Relaxed point defects in Ag2Te3O8 (P21/c)

Each is one defect in a periodic cell, named by the atoms that it adds and removes. Nearby atoms may have rearranged, and its site needn't be the most stable one. Unless it was free, the lattice is the bulk crystal's, which may come from another functional.

Ag in place of one Te atom (Ag17O64Te23, charge +1), loosely relaxed in r2SCAN:
104
Lattice="6.7095 -7.4134 -0.0333 6.7095 7.4134 -0.0333 0.9295 0 15.4103" pbc="T T T"
O 9.575 -1.216 0.265
Ag 11.664 -0.968 0.474
O 2.95 -1.11 0.555
O 7.055 6.29 0.619
Te 4.977 -0.967 0.716
O 7.062 -1.105 0.925
Ag 4.189 2.856 0.98
O 8.519 -3.488 1.143
O 8.582 3.952 1.154
Ag 10.442 2.551 1.275
O 4.821 -2.454 1.932
Te 8.276 5.682 1.93
Te 8.494 -1.778 1.987
O 4.782 0.372 2.042
O 11.282 0.606 1.972
O 4.559 4.774 1.955
Ag 7.823 -5.124 2.274
Ag 7.76 2.371 2.292
O 5.431 -4.689 3.207
O 5.25 2.623 3.237
O 7.079 -6.832 3.306
O 6.977 4.654 3.261
O 7.17 -2.688 3.385
O 7.155 0.692 3.432
Te 11.977 0.821 3.711
Te 5.15 4.522 3.749
Te 5.334 -2.861 3.801
Te 5.347 0.801 3.887
O 3.523 -3.026 4.2
O 10.09 -3.062 4.31
O 3.52 0.833 4.301
O 10.191 1.005 4.312
O 11.88 -1.029 4.357
O 5.371 -1.034 4.52
Ag 2.726 -1.433 5.343
Ag 9.41 -1.356 5.356
O 5.896 -3.3 5.641
O 12.581 1.266 5.594
Te 2.177 1.874 5.586
Te 8.885 1.974 5.557
O 5.846 4.126 5.592
O 5.869 1.286 5.73
O 8.69 0.305 6.442
O 1.98 0.206 6.462
Ag 6.613 -0.939 6.647
O 10.291 2.633 6.646
Ag 6.514 6.476 6.551
O 3.578 2.55 6.669
Te 5.643 -4.702 6.908
Te 5.626 2.799 6.942
O 7.698 -4.817 7.061
O 7.67 2.671 7.115
O 6.685 -2.661 8.275
O 6.673 4.846 8.264
Te 8.721 -2.767 8.359
Te 8.711 4.675 8.413
Ag 7.816 -6.503 8.706
O 4.054 -2.59 8.726
O 10.775 -2.56 8.656
Ag 7.76 0.963 8.71
O 12.361 -0.208 8.84
O 5.66 -0.28 8.893
O 8.488 -1.282 9.61
O 8.57 -4.141 9.665
Te 12.171 -1.863 9.731
O 1.775 -1.277 9.74
O 8.472 3.338 9.745
Te 5.479 -1.934 9.786
Ag 11.595 1.452 9.898
Ag 4.95 1.396 9.966
O 2.326 1.026 10.928
O 8.946 1.059 10.877
O 10.821 -0.818 11.016
O 4.161 -0.907 11.118
O 4.225 3.003 11.144
O 10.88 3.029 11.112
Te 9.126 -4.527 11.515
Te 9.003 -0.811 11.457
Te 2.352 -0.819 11.572
Te 9.084 2.892 11.572
O 7.306 -4.57 11.948
O 7.198 -0.71 11.897
O 7.265 2.878 12.046
O 9.138 -2.666 12.108
O 7.278 6.738 12.061
O 9.116 4.747 12.225
Ag 6.476 -2.312 13.078
Te 5.963 -5.621 13.253
O 9.551 -0.447 13.3
Ag 6.63 5.143 13.285
O 9.622 -4.94 13.414
O 3.008 -0.331 13.381
Te 5.97 1.812 13.366
O 9.634 2.384 13.394
O 5.758 -3.983 14.159
O 5.804 3.5 14.241
O 7.384 -6.262 14.341
Ag 9.986 -2.862 14.388
Ag 3.696 -2.808 14.356
O 7.364 1.12 14.426
Te 9.495 0.874 14.648
Te 2.652 0.968 14.716
O 11.498 0.982 14.665
O 4.734 1.24 14.93

Ag in place of one Te atom (Ag17O64Te23, charge -1, atomic moments summing to 1.9 μB), loosely relaxed in r2SCAN:
104
Lattice="6.7095 -7.4134 -0.0333 6.7095 7.4134 -0.0333 0.9295 0 15.4103" pbc="T T T"
O 9.481 -1.074 0.323
O 2.939 -1.11 0.549
Ag 11.658 -0.966 0.49
O 7.068 6.273 0.633
Te 4.96 -0.946 0.725
O 7.012 -1.082 0.95
Ag 4.099 2.847 1.012
O 8.504 -3.49 1.129
Ag 10.548 2.619 1.194
O 8.557 3.941 1.178
Te 8.288 5.663 1.939
O 4.781 -2.427 1.952
Te 8.47 -1.79 1.951
O 4.765 0.415 2.037
O 11.339 0.629 1.979
O 4.515 4.786 1.978
Ag 7.843 -5.152 2.275
Ag 7.831 2.291 2.297
O 5.455 -4.662 3.232
O 5.379 2.655 3.247
O 6.946 4.782 3.313
O 7.082 -6.824 3.396
O 7.114 -2.603 3.445
O 7.145 0.635 3.48
Te 11.969 0.848 3.726
Te 5.297 -2.836 3.818
Te 5.131 4.539 3.765
Te 5.339 0.829 3.889
O 3.488 -3.048 4.205
O 10.089 -3.141 4.331
O 3.507 0.984 4.255
O 10.174 1.11 4.263
O 11.776 -1.003 4.381
O 5.227 -0.997 4.542
Ag 2.657 -1.453 5.348
Ag 9.333 -1.428 5.366
O 12.53 1.275 5.639
Te 2.17 1.905 5.589
Te 8.874 1.958 5.562
O 5.835 4.155 5.622
O 5.832 -3.266 5.685
O 5.834 1.302 5.751
O 8.688 0.295 6.437
O 1.977 0.236 6.451
Ag 6.519 6.483 6.532
Ag 6.582 -0.934 6.636
O 3.551 2.562 6.715
O 10.261 2.631 6.673
Te 5.618 -4.682 6.936
Te 5.618 2.819 6.962
O 7.671 -4.793 7.078
O 7.656 2.665 7.132
O 6.708 -2.648 8.296
O 6.701 4.84 8.25
Te 8.729 -2.793 8.353
Te 8.723 4.632 8.395
O 10.811 -2.575 8.645
Ag 7.826 -6.502 8.719
O 4.087 -2.602 8.724
Ag 7.773 0.948 8.736
O 5.664 -0.28 8.936
O 12.37 -0.22 8.866
O 8.54 -1.302 9.613
O 8.596 -4.167 9.662
Te 12.195 -1.882 9.736
O 1.814 -1.3 9.714
O 8.503 3.298 9.731
Te 5.487 -1.94 9.807
Ag 11.652 1.479 9.916
Ag 5.011 1.434 9.998
O 9.097 1.015 10.85
O 2.416 0.998 10.92
O 10.86 -0.947 11.075
O 10.892 3.066 11.128
O 4.159 -1.003 11.172
O 4.23 3.043 11.159
Te 9.136 -4.553 11.528
Te 9.033 -0.84 11.466
Te 2.338 -0.848 11.562
Te 9.099 2.85 11.58
O 7.304 -4.656 11.899
O 7.229 -0.674 11.878
O 7.274 2.714 11.965
O 7.252 6.756 11.99
O 9.058 -2.695 12.125
O 9.013 4.714 12.21
Ag 6.474 -2.255 13.101
Te 5.954 -5.605 13.243
O 9.593 -0.455 13.303
Ag 6.576 5.171 13.255
O 9.631 -4.985 13.396
O 2.953 -0.389 13.393
Te 5.975 1.766 13.368
O 9.625 2.359 13.398
O 5.774 -3.969 14.144
O 5.877 3.458 14.231
O 7.37 -6.274 14.321
Ag 10.376 -2.795 14.262
Ag 3.652 -2.826 14.352
O 7.351 1.044 14.418
Te 9.523 0.826 14.699
Te 2.641 0.949 14.708
O 11.503 1.016 14.686
O 4.73 1.205 14.918

Ag in place of one Te atom (Ag17O64Te23, charge -3), loosely relaxed in r2SCAN:
104
Lattice="6.7095 -7.4134 -0.0333 6.7095 7.4134 -0.0333 0.9295 0 15.4103" pbc="T T T"
O 9.319 -0.986 0.287
Ag 11.678 -0.999 0.253
O 2.973 -1.125 0.553
O 7.161 6.358 0.565
Te 4.982 -0.938 0.718
Ag 4.008 2.832 1.011
O 8.405 -3.411 1.065
O 6.949 -0.971 1.119
O 8.535 3.935 1.125
Ag 10.611 2.618 1.164
Te 8.495 -1.752 1.941
Te 8.278 5.656 1.887
O 11.016 -2.537 2.03
O 4.773 -2.424 1.963
O 4.72 0.419 2.045
O 11.368 0.543 2.01
Ag 7.811 -5.107 2.239
Ag 7.832 2.289 2.26
O 6.859 4.794 3.209
O 5.388 -4.659 3.266
O 5.302 2.674 3.253
O 7.111 -6.756 3.464
O 7.106 -2.629 3.491
O 7.131 0.696 3.508
Te 11.97 0.829 3.716
Te 5.064 4.576 3.748
Te 5.288 -2.832 3.829
Te 5.318 0.855 3.883
O 3.477 -3.022 4.233
O 3.484 0.972 4.286
O 10.165 1.074 4.307
O 10.09 -3.144 4.489
O 5.226 -0.977 4.531
O 11.805 -0.994 4.461
Ag 2.64 -1.419 5.341
Ag 9.315 -1.421 5.442
Te 8.873 1.96 5.547
Te 2.164 1.93 5.591
O 5.876 4.128 5.588
O 5.795 -3.243 5.723
O 12.503 1.296 5.666
O 5.805 1.302 5.767
O 1.949 0.258 6.453
O 8.661 0.318 6.46
Ag 6.525 6.483 6.502
Ag 6.554 -0.93 6.626
O 10.242 2.641 6.685
O 3.541 2.529 6.76
Te 5.6 -4.676 6.955
Te 5.622 2.836 6.958
O 7.658 -4.774 7.095
O 7.652 2.68 7.136
O 6.735 4.868 8.231
O 6.736 -2.627 8.303
Te 8.745 -2.811 8.354
Te 8.74 4.623 8.355
O 10.843 -2.57 8.632
Ag 7.845 -6.488 8.726
O 4.124 -2.588 8.696
Ag 7.783 0.955 8.74
O 12.389 -0.217 8.872
O 5.68 -0.27 8.951
O 8.587 -1.311 9.608
O 8.604 -4.166 9.678
Te 12.222 -1.886 9.733
O 1.866 -1.291 9.668
O 8.534 3.293 9.688
Te 5.503 -1.939 9.81
Ag 11.683 1.483 9.917
Ag 5.041 1.456 10.009
O 9.162 0.992 10.81
O 2.465 0.996 10.91
O 10.897 -0.992 11.08
O 10.902 3.086 11.082
O 4.173 -1.023 11.177
O 4.236 3.068 11.153
Te 2.343 -0.857 11.535
Te 9.067 -0.848 11.464
Te 9.151 -4.562 11.558
Te 9.114 2.834 11.559
O 7.256 -0.683 11.849
O 7.314 -4.68 11.888
O 7.287 2.641 11.878
O 7.251 6.769 11.9
O 9.064 -2.699 12.147
O 8.991 4.706 12.157
Ag 6.502 -2.247 13.108
Ag 6.545 5.18 13.194
Te 5.956 -5.614 13.253
O 9.633 -0.433 13.276
Te 5.967 1.709 13.335
O 9.641 -5.035 13.387
O 2.916 -0.449 13.384
O 9.631 2.366 13.35
O 5.805 -3.967 14.143
O 5.902 3.397 14.166
O 7.376 -6.293 14.301
Ag 3.638 -2.847 14.338
Ag 10.555 -2.782 14.251
O 7.34 0.97 14.372
Te 9.54 0.793 14.743
Te 2.65 0.871 14.733
O 11.494 1.031 14.687
O 4.73 1.119 14.85

Ag in place of one Te atom (Ag17O64Te23, charge -5), loosely relaxed in r2SCAN:
104
Lattice="6.7095 -7.4134 -0.0333 6.7095 7.4134 -0.0333 0.9295 0 15.4103" pbc="T T T"
Te 8.265 0.382 -0.028
O 8.525 -4.635 0.322
O 3.058 -1.275 0.623
Te 5.03 -0.821 0.641
Te 11.539 -0.733 0.597
O 7.064 6.296 0.895
O 9.622 -0.794 1.013
O 7.077 -0.688 1.029
Ag 4.094 2.902 1.099
Ag 10.705 2.876 1.056
O 8.564 3.958 1.24
O 5.181 -2.349 1.91
Te 1.714 -1.732 2.044
O 4.736 0.457 2.036
O 11.746 0.571 1.965
O 4.779 5.085 1.97
Ag 8.612 -2.457 2.119
Ag 7.897 -5.288 2.226
Ag 7.915 2.315 2.363
O 5.398 -4.661 3.226
O 5.367 2.754 3.171
O 7.059 4.801 3.496
O 7.138 0.748 3.557
O 7.156 -6.692 3.688
Te 5.358 -2.788 3.817
O 7.208 -2.783 3.791
Te 5.218 4.63 3.781
Te 5.321 0.921 3.896
Te 12.028 0.913 3.88
O 3.503 -2.909 4.012
O 10.132 -3.088 4.137
O 10.174 1.106 4.089
O 3.483 1.053 4.215
O 5.276 -0.929 4.511
O 11.83 -0.942 4.464
Ag 8.968 -1.457 5.006
Ag 2.661 -1.386 5.304
Te 8.842 1.923 5.54
Te 2.155 2.004 5.606
O 5.755 4.206 5.646
O 5.72 1.395 5.747
O 5.548 -3.177 5.765
O 12.36 1.338 5.764
O 8.71 0.237 6.339
O 2.01 0.317 6.446
Ag 6.529 -0.851 6.641
Ag 6.55 6.566 6.615
O 10.17 2.633 6.672
O 3.474 2.714 6.748
O 7.564 -4.763 7.015
Te 5.567 -4.535 7.064
O 7.621 2.566 7.063
Te 5.659 2.945 7.056
O 6.69 4.723 8.023
O 6.685 -2.644 8.185
Te 8.694 4.651 8.303
Te 8.795 -2.705 8.41
O 4.117 -2.55 8.54
Ag 7.747 -6.452 8.712
O 10.789 -2.562 8.738
Ag 7.754 0.969 8.789
O 5.694 -0.27 8.872
O 12.417 -0.302 8.876
O 8.482 -4.139 9.625
O 1.797 -1.275 9.562
Te 5.468 -1.952 9.733
O 8.491 -1.305 9.683
O 8.43 3.383 9.665
Te 12.185 -1.875 9.924
Ag 11.699 1.425 9.888
Ag 4.967 1.414 9.952
O 9.11 1.117 10.652
O 2.405 0.982 10.764
O 10.941 3.176 10.816
O 4.144 -0.981 10.95
O 4.146 3.051 11.024
O 11.127 -0.982 11.169
Te 9.067 -4.601 11.489
Te 2.343 -0.846 11.487
Te 9.215 2.833 11.502
Te 8.882 -0.797 11.659
O 7.216 6.704 11.799
O 7.245 -4.854 11.878
O 6.986 -0.671 11.892
O 7.369 2.699 12.007
O 8.919 -2.818 12.141
O 9.058 4.714 12.053
Ag 6.291 -2.306 13.062
Ag 6.558 5.145 13.117
O 2.928 -0.439 13.227
O 9.869 2.356 13.185
Te 12.59 1.738 13.345
Te 6.039 1.786 13.349
O 3.038 2.276 13.267
O 9.373 -0.87 14.021
O 5.778 -4 14.228
O 5.835 3.47 14.206
O 7.416 -6.288 14.316
Ag 10.159 4.538 14.264
Ag 10.286 -2.886 14.35
O 7.354 1.087 14.507
Te 2.716 1.052 14.75
O 4.823 1.066 14.865
O 11.695 0.956 14.976

Ag in place of one Te atom (Ag17O64Te23, charge -2, atomic moments summing to 0.9 μB), loosely relaxed in r2SCAN:
104
Lattice="6.7095 -7.4134 -0.0333 6.7095 7.4134 -0.0333 0.9295 0 15.4103" pbc="T T T"
O 9.478 -1.047 0.308
Ag 11.652 -1.016 0.46
O 2.923 -1.097 0.555
O 7.054 6.272 0.598
Te 4.971 -0.94 0.719
O 7.007 -1.038 0.951
Ag 4.03 2.81 1.037
O 8.447 -3.462 1.07
O 8.536 3.939 1.142
Ag 10.604 2.638 1.157
O 4.78 -2.42 1.946
Te 8.494 -1.787 1.918
Te 8.26 5.649 1.916
O 4.768 0.419 2.034
O 11.348 0.577 2
O 11.037 -2.566 2.057
Ag 7.821 -5.146 2.234
Ag 7.841 2.279 2.265
O 5.406 -4.666 3.241
O 6.87 4.773 3.236
O 5.328 2.66 3.27
O 7.091 -6.799 3.426
O 7.106 -2.625 3.436
O 7.143 0.664 3.486
Te 11.966 0.834 3.724
Te 5.295 -2.839 3.814
Te 5.077 4.546 3.785
Te 5.336 0.84 3.89
O 3.481 -3.025 4.205
O 3.503 0.949 4.277
O 10.167 1.085 4.283
O 11.798 -1.004 4.442
O 10.082 -3.159 4.479
O 5.245 -0.993 4.529
Ag 2.656 -1.434 5.342
Ag 9.316 -1.424 5.428
O 12.521 1.286 5.649
Te 2.18 1.913 5.592
Te 8.877 1.96 5.555
O 5.879 4.134 5.607
O 5.818 -3.257 5.693
O 5.834 1.291 5.765
O 1.959 0.243 6.452
O 8.679 0.315 6.46
Ag 6.523 6.489 6.521
Ag 6.561 -0.934 6.631
O 10.259 2.645 6.669
O 3.559 2.517 6.754
Te 5.613 -4.678 6.936
Te 5.627 2.82 6.957
O 7.671 -4.778 7.078
O 7.664 2.68 7.132
O 6.718 4.859 8.239
Te 8.738 -2.797 8.345
O 6.722 -2.631 8.297
Te 8.73 4.635 8.363
O 10.828 -2.568 8.637
Ag 7.834 -6.49 8.716
O 4.104 -2.589 8.707
Ag 7.78 0.957 8.738
O 5.676 -0.27 8.945
O 12.379 -0.213 8.873
O 8.564 -1.304 9.607
O 8.598 -4.162 9.663
Te 12.21 -1.881 9.732
O 1.835 -1.293 9.687
O 8.527 3.299 9.697
Te 5.492 -1.935 9.805
Ag 11.673 1.488 9.924
Ag 5.025 1.45 10
O 9.142 1.008 10.83
O 2.435 1 10.913
O 10.881 -0.97 11.08
O 4.232 3.062 11.148
O 10.899 3.083 11.116
O 4.162 -1.009 11.172
Te 9.143 -4.551 11.53
Te 2.335 -0.851 11.542
Te 9.052 -0.842 11.459
Te 9.105 2.851 11.557
O 7.31 -4.658 11.885
O 7.248 -0.664 11.864
O 7.282 2.682 11.902
O 7.246 6.765 11.945
O 9.058 -2.692 12.134
O 8.997 4.713 12.179
Ag 6.49 -2.233 13.103
Te 5.962 -5.594 13.244
Ag 6.56 5.184 13.226
O 9.619 -0.439 13.288
Te 5.967 1.753 13.34
O 9.639 -5.007 13.378
O 2.92 -0.425 13.383
O 9.611 2.374 13.379
O 5.792 -3.95 14.134
Ag 10.489 -2.783 14.225
O 5.891 3.436 14.191
O 7.374 -6.27 14.31
Ag 3.655 -2.818 14.342
O 7.345 1.02 14.381
Te 9.521 0.837 14.694
Te 2.667 0.926 14.702
O 11.49 1.062 14.68
O 4.733 1.138 14.848

Ag in place of one Te atom (Ag17O64Te23, charge -6, atomic moments summing to 0.9 μB), loosely relaxed in r2SCAN:
104
Lattice="6.7095 -7.4134 -0.0333 6.7095 7.4134 -0.0333 0.9295 0 15.4103" pbc="T T T"
Te 8.298 0.382 -0.02
O 8.497 -4.613 0.309
O 3.054 -1.298 0.566
Te 5.018 -0.862 0.615
Te 11.593 -0.776 0.593
O 7.065 6.298 0.9
O 9.63 -0.822 0.956
O 7.083 -0.709 0.993
Ag 4.046 2.887 1.116
Ag 10.716 2.861 1.056
O 8.566 3.944 1.234
O 5.182 -2.372 1.881
O 4.797 5.075 1.887
O 4.735 0.398 2.022
O 11.739 0.526 1.969
Te 1.723 -1.752 2.053
Ag 7.904 -5.23 2.239
Ag 8.609 -2.386 2.168
Ag 7.961 2.287 2.388
O 5.362 2.704 3.149
O 5.336 -4.683 3.208
O 7.135 4.782 3.473
O 7.172 0.712 3.585
O 7.172 -6.636 3.697
O 7.199 -2.85 3.782
Te 5.338 -2.815 3.817
Te 5.23 4.611 3.766
Te 5.331 0.887 3.881
Te 12.027 0.904 3.884
O 3.469 -2.912 3.998
O 10.084 -3.061 4.068
O 10.157 1.066 4.112
O 3.474 1.013 4.23
O 5.288 -0.959 4.51
O 11.889 -0.932 4.472
Ag 8.964 -1.468 5.019
Ag 2.607 -1.411 5.294
Te 8.841 1.9 5.569
Te 2.155 1.975 5.594
O 5.747 4.153 5.674
O 5.526 -3.207 5.775
O 12.36 1.336 5.786
O 5.726 1.359 5.768
O 8.71 0.213 6.37
O 1.99 0.299 6.447
Ag 6.505 -0.87 6.638
Ag 6.508 6.545 6.614
O 10.173 2.595 6.71
O 3.49 2.66 6.748
O 7.569 -4.768 7.03
Te 5.57 -4.562 7.077
O 7.616 2.541 7.099
Te 5.632 2.877 7.056
O 6.733 4.772 8.056
O 6.714 -2.614 8.194
Te 8.693 4.665 8.302
Te 8.795 -2.688 8.396
O 4.135 -2.533 8.553
Ag 7.753 -6.451 8.707
O 10.802 -2.55 8.722
Ag 7.787 0.958 8.794
O 5.693 -0.251 8.887
O 12.415 -0.285 8.896
O 1.846 -1.243 9.55
O 8.493 -4.113 9.619
Te 5.477 -1.935 9.742
O 8.519 -1.277 9.663
O 8.443 3.412 9.679
Te 12.19 -1.877 9.916
Ag 11.719 1.439 9.928
Ag 4.995 1.436 9.984
O 9.142 1.145 10.652
O 2.411 1.001 10.759
O 10.956 3.205 10.838
O 4.162 -0.967 10.985
O 4.143 3.073 11.036
O 11.125 -1.002 11.177
Te 9.06 -4.58 11.485
Te 2.345 -0.827 11.478
Te 9.221 2.858 11.501
Te 8.894 -0.785 11.651
O 7.213 6.718 11.769
O 7.244 -4.836 11.86
O 6.994 -0.659 11.872
O 7.378 2.713 12.003
O 8.915 -2.797 12.145
O 9.054 4.738 12.055
Ag 6.281 -2.285 13.044
Ag 6.529 5.175 13.096
O 2.889 -0.412 13.231
O 9.872 2.376 13.186
O 3.014 2.291 13.266
Te 6.034 1.813 13.362
Te 12.55 1.757 13.367
O 9.386 -0.821 13.978
O 5.771 -3.968 14.226
O 5.827 3.504 14.203
O 7.389 -6.265 14.333
Ag 10.146 4.541 14.262
Ag 10.234 -2.864 14.375
O 7.348 1.115 14.509
Te 2.7 1.069 14.753
O 4.801 1.099 14.856
O 11.662 0.993 14.966

Ag in place of one O atom (Ag17O63Te24, charge +1), loosely relaxed in r2SCAN:
104
Lattice="6.7095 -7.4134 -0.0333 6.7095 7.4134 -0.0333 0.9295 0 15.4103" pbc="T T T"
O 9.525 -1.055 0.533
O 2.856 -1.038 0.635
Te 11.559 -0.968 0.652
Te 4.877 -0.893 0.722
O 6.944 -1.125 1.028
Ag 10.864 2.791 0.985
O 6.951 6.213 0.977
Ag 3.999 2.73 1.119
O 8.542 -3.474 1.159
O 8.585 3.994 1.222
O 4.651 4.922 1.879
O 4.683 -2.388 1.975
O 11.377 0.381 1.978
O 4.76 0.529 1.996
Te 8.336 -1.843 2.088
Ag 7.763 -5.16 2.208
Te 8.328 5.654 2.152
Ag 7.997 2.289 2.348
O 5.134 -4.75 3.24
O 7.044 -6.769 3.396
O 7.032 -2.908 3.358
O 7.063 4.591 3.367
O 7.173 0.766 3.493
Te 5.215 -2.867 3.822
Te 11.958 0.772 3.831
Te 5.168 4.397 3.839
Te 5.33 0.893 3.923
O 10.028 -3.031 4.225
O 3.414 -2.917 4.268
O 10.147 0.827 4.276
O 11.96 -1.124 4.389
O 5.438 -0.991 4.421
O 3.482 0.741 4.421
Ag 9.322 -1.447 5.415
Ag 2.721 -1.338 5.474
Te 2.134 1.919 5.631
Te 8.835 1.881 5.632
O 5.781 -3.286 5.664
O 12.513 1.249 5.677
O 5.857 1.25 5.841
O 5.781 4.145 5.755
O 8.68 0.246 6.54
O 1.91 0.275 6.55
Ag 6.495 6.424 6.611
Ag 6.486 -0.953 6.685
O 3.545 2.581 6.709
O 10.266 2.593 6.655
Te 5.594 -4.673 6.961
O 7.643 -4.762 7.076
O 7.67 2.649 7.147
Te 5.614 2.765 7.062
O 6.694 -2.639 8.313
O 6.696 4.769 8.319
Te 8.727 -2.77 8.402
Te 8.736 4.624 8.42
O 4.091 -2.626 8.744
O 10.792 -2.598 8.693
Ag 7.784 -6.48 8.759
Ag 7.763 0.934 8.808
O 12.356 -0.254 8.894
O 5.637 -0.279 8.965
O 8.564 -4.162 9.696
O 1.825 -1.3 9.709
O 8.516 -1.3 9.681
O 8.559 3.259 9.734
Te 5.48 -1.942 9.835
Te 12.187 -1.91 9.777
Ag 4.962 1.442 10.003
Ag 11.667 1.459 9.955
O 2.448 1.003 10.935
O 9.151 1.005 10.91
O 4.147 -1.027 11.215
O 10.857 -1.009 11.153
O 4.213 3.063 11.203
O 10.917 3.056 11.192
Te 9.115 -4.558 11.548
Te 9.033 -0.845 11.524
Te 2.321 -0.851 11.563
Te 9.112 2.852 11.59
O 7.274 -4.716 11.906
O 7.276 2.685 11.949
O 7.23 6.803 11.922
O 7.246 -0.613 11.975
O 8.974 -2.707 12.171
O 8.974 4.705 12.215
Ag 6.382 5.181 13.017
Ag 6.485 -2.242 13.13
Te 5.978 -5.62 13.237
Te 5.937 1.731 13.259
O 9.581 -4.994 13.415
O 9.623 -0.462 13.383
O 2.873 -0.445 13.426
O 9.598 2.402 13.458
O 5.787 -3.973 14.138
O 5.767 3.446 14.11
Ag 10.283 -2.794 14.308
Ag 3.726 -2.703 14.308
O 7.333 -6.299 14.369
O 7.302 1.221 14.449
Te 2.674 0.939 14.714
Te 9.499 0.878 14.718
O 4.7 1.118 14.809
O 11.459 1.073 14.795
Ag 7.647 3.612 15.372

Ag in place of one O atom (Ag17O63Te24, charge +3), loosely relaxed in r2SCAN:
104
Lattice="6.7095 -7.4134 -0.0333 6.7095 7.4134 -0.0333 0.9295 0 15.4103" pbc="T T T"
Ag 6.584 -3.782 0.394
Te 11.29 -0.651 0.429
O 3.3 -1.399 0.511
O 9.437 -1.081 0.475
Te 4.97 -0.563 0.558
O 7.381 6.54 0.613
Ag 4.304 2.88 0.922
O 8.506 4.016 1.064
Ag 10.496 2.829 1.232
O 8.728 -3.562 1.496
O 5.641 -2.152 1.923
O 11.335 0.619 1.866
O 11.124 -2.215 2.038
Te 1.73 -1.719 1.968
O 4.494 0.518 2.051
Ag 7.71 2.387 2.103
Ag 8.073 -5.379 2.401
Te 8.865 -2.093 2.669
O 5.519 -4.626 3.111
O 7.008 0.741 3.162
O 5.167 2.823 3.191
O 6.984 4.84 3.206
O 7.019 -6.938 3.361
Te 5.47 -2.748 3.749
O 3.609 -2.807 3.827
O 7.409 -2.828 3.817
Te 5.292 0.901 3.839
Te 11.979 0.926 3.753
Te 5.207 4.673 3.756
O 10.171 1.189 4.116
O 9.968 -2.932 4.15
O 3.501 0.915 4.344
O 11.737 -0.937 4.429
O 5.479 -0.931 4.5
Ag 2.783 -1.439 5.318
Te 8.818 2.008 5.531
O 5.922 1.438 5.614
O 12.507 1.362 5.599
O 5.677 4.273 5.605
O 5.716 -3.19 5.662
Te 2.101 1.85 5.674
Ag 9.507 -1.418 5.774
O 1.987 0.183 6.541
O 8.722 0.408 6.508
O 10.211 2.805 6.527
O 3.525 2.636 6.647
Ag 6.527 6.554 6.608
Ag 6.559 -0.878 6.662
Te 5.555 -4.588 6.925
Te 5.606 2.866 6.937
O 7.637 2.774 7.026
O 7.614 -4.802 7.103
O 6.617 4.778 8.24
O 6.646 -2.667 8.276
Te 8.689 -2.814 8.413
Te 8.705 4.673 8.364
O 4.033 -2.594 8.716
O 10.739 -2.629 8.683
Ag 7.723 0.981 8.719
Ag 7.698 -6.469 8.798
O 12.285 -0.276 8.824
O 5.637 -0.281 8.886
O 8.525 -4.174 9.745
Te 12.158 -1.922 9.729
O 8.461 -1.332 9.666
O 8.512 3.266 9.658
O 8.431 6.104 9.688
Te 5.453 -1.928 9.785
Ag 11.607 1.43 9.845
Ag 4.935 1.429 9.899
O 2.386 0.999 10.934
O 9.062 0.995 10.851
O 4.119 -0.987 11.15
O 10.827 -0.989 11.116
O 10.928 3.027 11.073
O 4.26 3.01 11.172
Te 2.301 -0.86 11.547
Te 9.01 -0.863 11.497
Te 9.121 2.848 11.481
Te 9.172 -4.582 11.566
O 7.312 -4.697 11.98
O 7.218 -0.667 11.971
O 7.295 2.735 11.956
O 7.232 6.793 12.019
O 9.004 4.682 12.146
O 9.024 -2.74 12.194
Ag 6.474 -2.285 13.133
Ag 6.428 5.127 13.105
Te 6.049 -5.645 13.162
Te 5.978 1.769 13.177
O 9.761 2.371 13.334
O 2.897 -0.49 13.422
O 9.563 -0.448 13.357
O 2.918 2.324 13.467
O 5.682 3.382 14.091
O 5.878 -4.058 14.196
Ag 3.658 -2.828 14.213
O 7.434 1.224 14.32
O 7.357 -6.302 14.425
Ag 10.146 -2.872 14.392
Te 9.372 0.965 14.598
Te 2.565 0.795 14.753
O 11.552 0.92 14.764
O 4.978 0.863 14.863
